Relaxed surfaces of In3NiAu (P3m1)

Miller indices refer to the conventional cell with roughly a = 4.5 Å, c = 5.5 Å. A slab's termination, or an adsorbate's site, needn't be the most stable one. Unless it was free, the lattice is the bulk crystal's, which may come from another functional.

A (01-11) slab (3 Au, 9 In and 3 Ni atoms), relaxed in r2SCAN with the first 5 atoms held:
15
Lattice="4.5545 0 0 -2.2773 6.7816 0 0 0 22.7724" pbc="T T F"
In 0 5.811 10.379
Au 0 0.69 10.808
In 2.277 2.411 11.193
Ni 0 3.638 11.932
In 2.277 5.253 12.394
In 2.277 3.625 7.254
Au 0 5.384 7.636
In 0 0.208 7.788
Ni 2.277 1.327 8.713
In 0 2.957 9.126
In 0 1.488 13.607
Au 2.277 3.094 14.337
In 0 4.582 14.647
Ni 2.277 5.978 14.844
In 2.277 0.561 15.421

A (01-11) slab (3 Au, 9 In and 3 Ni atoms), relaxed in r2SCAN with the first 8 atoms held:
15
Lattice="4.5545 0 0 -2.2773 6.7816 0 0 0 22.7724" pbc="T T F"
In 2.277 3.625 6.004
Au 0 5.384 6.386
In 0 0.208 6.538
Ni 2.277 1.327 7.463
In 0 2.957 7.876
In 0 5.811 9.129
Au 0 0.69 9.558
In 2.277 2.411 9.943
Ni 0 3.597 10.579
In 2.277 5.145 11.107
In 0 1.459 12.351
Au 2.277 3.043 13.202
In 0 4.536 13.322
Ni 2.277 5.918 13.547
In 2.277 0.481 14.151

A (01-11) slab (3 Au, 9 In and 3 Ni atoms), relaxed in r2SCAN with the first 7 atoms held:
15
Lattice="4.5545 0 0 -2.2773 6.7816 0 0 0 22.7724" pbc="T T F"
In 2.277 0.561 6.101
Ni 2.277 5.978 6.678
In 0 4.582 6.876
Au 2.277 3.094 7.185
In 0 1.488 7.915
In 2.277 5.253 9.129
Ni 0 3.638 9.59
In 2.277 2.468 10.283
Au 0 0.762 10.72
In 0 5.899 11.059
In 0 3.047 12.358
Ni 2.277 1.404 12.776
In 0 0.29 13.701
Au 0 5.475 13.82
In 2.277 3.71 14.223

A (01-11) slab with H added as an adsorbate (6 Au, 1 H, 18 In and 6 Ni atoms), relaxed in r2SCAN with the first 16 atoms held:
31
Lattice="2.2773 6.7816 0 -9.109 0 0 0 0 22.7724" pbc="T T F"
In -6.832 3.625 6.004
In -2.277 3.625 6.004
Au -4.555 5.384 6.386
Au 0 5.384 6.386
In -4.555 0.208 6.538
In 0 0.208 6.538
Ni -6.832 1.327 7.463
Ni -2.277 1.327 7.463
In -4.555 2.957 7.876
In 0 2.957 7.876
In -4.555 5.811 9.129
In 0 5.811 9.129
Au -4.555 0.69 9.558
Au 0 0.69 9.558
In -6.832 2.411 9.943
In -2.277 2.411 9.943
Ni -0.003 3.601 10.524
Ni -4.56 3.553 10.561
In -2.391 5.098 11.164
In -6.7 5.234 11.177
In -0.202 1.542 12.345
In -4.395 1.472 12.354
Au -6.821 3.044 12.911
In -0.024 4.614 13.106
Au -2.313 3.087 13.562
Ni -2.281 5.915 13.579
Ni -6.864 6.017 13.649
In -6.851 0.463 13.759
In -4.653 4.411 13.946
In -2.314 0.43 14.427
H 1.899 6.562 15.055

A (01-11) slab with H added as an adsorbate (6 Au, 1 H, 18 In and 6 Ni atoms), relaxed in r2SCAN with the first 14 atoms held:
31
Lattice="2.2773 6.7816 0 -9.109 0 0 0 0 22.7724" pbc="T T F"
In -6.832 0.561 6.101
In -2.277 0.561 6.101
Ni -6.832 5.978 6.678
Ni -2.277 5.978 6.678
In -4.555 4.582 6.876
In 0 4.582 6.876
Au -6.832 3.094 7.185
Au -2.277 3.094 7.185
In -4.555 1.488 7.915
In 0 1.488 7.915
In -6.832 5.253 9.129
In -2.277 5.253 9.129
Ni -4.555 3.638 9.59
Ni 0 3.638 9.59
In -6.839 2.436 10.182
In -2.268 2.506 10.338
Au -4.534 0.785 10.697
Au -0.014 0.76 10.732
In -4.542 5.88 11.006
In -0.011 5.884 11.017
In -4.694 3.005 12.404
In 0.148 2.975 12.44
Ni -6.819 1.306 12.621
Ni -2.263 1.337 12.721
In -4.547 0.234 13.667
In 0.007 0.181 13.683
Au -4.54 5.448 13.761
Au -0.001 5.435 13.759
In -2.278 3.699 14.019
In -6.81 3.706 14.36
H -6.793 3.201 16.016

A (01-11) slab with H added as an adsorbate (6 Au, 1 H, 18 In and 6 Ni atoms), relaxed in r2SCAN with the first 16 atoms held:
31
Lattice="2.2773 6.7816 0 -9.109 0 0 0 0 22.7724" pbc="T T F"
In -6.832 3.625 6.004
In -2.277 3.625 6.004
Au -4.555 5.384 6.386
Au 0 5.384 6.386
In -4.555 0.208 6.538
In 0 0.208 6.538
Ni -6.832 1.327 7.463
Ni -2.277 1.327 7.463
In -4.555 2.957 7.876
In 0 2.957 7.876
In -4.555 5.811 9.129
In 0 5.811 9.129
Au -4.555 0.69 9.558
Au 0 0.69 9.558
In -6.832 2.411 9.943
In -2.277 2.411 9.943
Ni -4.56 3.602 10.573
Ni 0.002 3.577 10.6
In -6.86 5.113 11.135
In -2.268 5.185 11.053
In 0.196 1.416 12.445
In -4.784 1.512 12.4
Au -2.33 2.951 12.887
In -4.537 4.647 13.113
In -0.077 4.509 13.191
Ni -2.291 5.958 13.506
Ni -6.854 5.831 13.647
Au -6.848 3.086 13.816
In -2.301 0.471 14
In -6.776 0.428 14.505
H -6.907 4.699 14.751

A (01-11) slab with CO added as an adsorbate (6 Au, 1 C, 18 In, 6 Ni and 1 O atoms), relaxed in r2SCAN with the first 16 atoms held:
32
Lattice="2.2773 6.7816 0 -9.109 0 0 0 0 22.7724" pbc="T T F"
In -6.832 3.625 6.004
In -2.277 3.625 6.004
Au -4.555 5.384 6.386
Au 0 5.384 6.386
In -4.555 0.208 6.538
In 0 0.208 6.538
Ni -6.832 1.327 7.463
Ni -2.277 1.327 7.463
In -4.555 2.957 7.876
In 0 2.957 7.876
In -4.555 5.811 9.129
In 0 5.811 9.129
Au -4.555 0.69 9.558
Au 0 0.69 9.558
In -6.832 2.411 9.943
In -2.277 2.411 9.943
Ni -4.562 3.602 10.559
Ni 0.001 3.601 10.606
In -2.307 5.088 11.13
In -6.798 5.256 11.153
In -4.374 1.457 12.275
In -0.37 1.437 12.505
Au -7.042 2.994 12.77
In -4.631 4.407 13.332
In -0.051 4.809 13.261
Au -2.27 3.113 13.645
Ni -2.388 5.913 13.562
Ni -6.814 5.87 13.726
In -6.852 0.498 13.8
In -2.912 0.664 14.845
C -6.912 5.757 15.47
O -6.928 5.637 16.614

A (01-11) slab with CO added as an adsorbate (6 Au, 1 C, 18 In, 6 Ni and 1 O atoms), relaxed in r2SCAN with the first 14 atoms held:
32
Lattice="2.2773 6.7816 0 -9.109 0 0 0 0 22.7724" pbc="T T F"
In -6.832 0.561 6.101
In -2.277 0.561 6.101
Ni -6.832 5.978 6.678
Ni -2.277 5.978 6.678
In -4.555 4.582 6.876
In 0 4.582 6.876
Au -6.832 3.094 7.185
Au -2.277 3.094 7.185
In -4.555 1.488 7.915
In 0 1.488 7.915
In -6.832 5.253 9.129
In -2.277 5.253 9.129
Ni -4.555 3.638 9.59
Ni 0 3.638 9.59
In -2.265 2.32 10.03
In -6.838 2.577 10.387
Au -4.621 0.838 10.696
Au 0.065 0.829 10.756
In -4.554 5.866 11.007
In 0.01 5.938 10.973
In -4.055 3.037 12.459
In -0.518 3.049 12.498
Ni -6.868 1.273 12.627
In -4.619 0.348 13.666
In -6.843 3.701 13.671
Au 0.014 5.545 13.698
In 0.004 0.365 13.788
Au -4.642 5.49 13.763
Ni -2.327 1.634 14.139
In -2.33 4.178 14.781
C -2.428 1.449 15.863
O -2.496 1.249 16.996

A (01-11) slab (6 Au, 18 In and 6 Ni atoms), relaxed in r2SCAN with the first 16 atoms held:
30
Lattice="2.2773 6.7816 0 -9.109 0 0 0 0 22.7724" pbc="T T F"
In -6.832 3.625 6.004
In -2.277 3.625 6.004
Au -4.555 5.384 6.386
Au 0 5.384 6.386
In -4.555 0.208 6.538
In 0 0.208 6.538
Ni -6.832 1.327 7.463
Ni -2.277 1.327 7.463
In -4.555 2.957 7.876
In 0 2.957 7.876
In -4.555 5.811 9.129
In 0 5.811 9.129
Au -4.555 0.69 9.558
Au 0 0.69 9.558
In -6.832 2.411 9.943
In -2.277 2.411 9.943
Ni 0.006 3.595 10.55
Ni -4.566 3.588 10.583
In -2.343 5.106 11.125
In -6.776 5.193 11.078
In -4.409 1.456 12.363
In -0.191 1.504 12.364
Au -6.859 3.046 12.897
In -0.026 4.625 13.171
Au -2.306 3.086 13.464
Ni -6.864 5.933 13.516
Ni -2.327 5.901 13.548
In -4.631 4.451 13.634
In -6.87 0.492 13.823
In -2.286 0.464 14.392
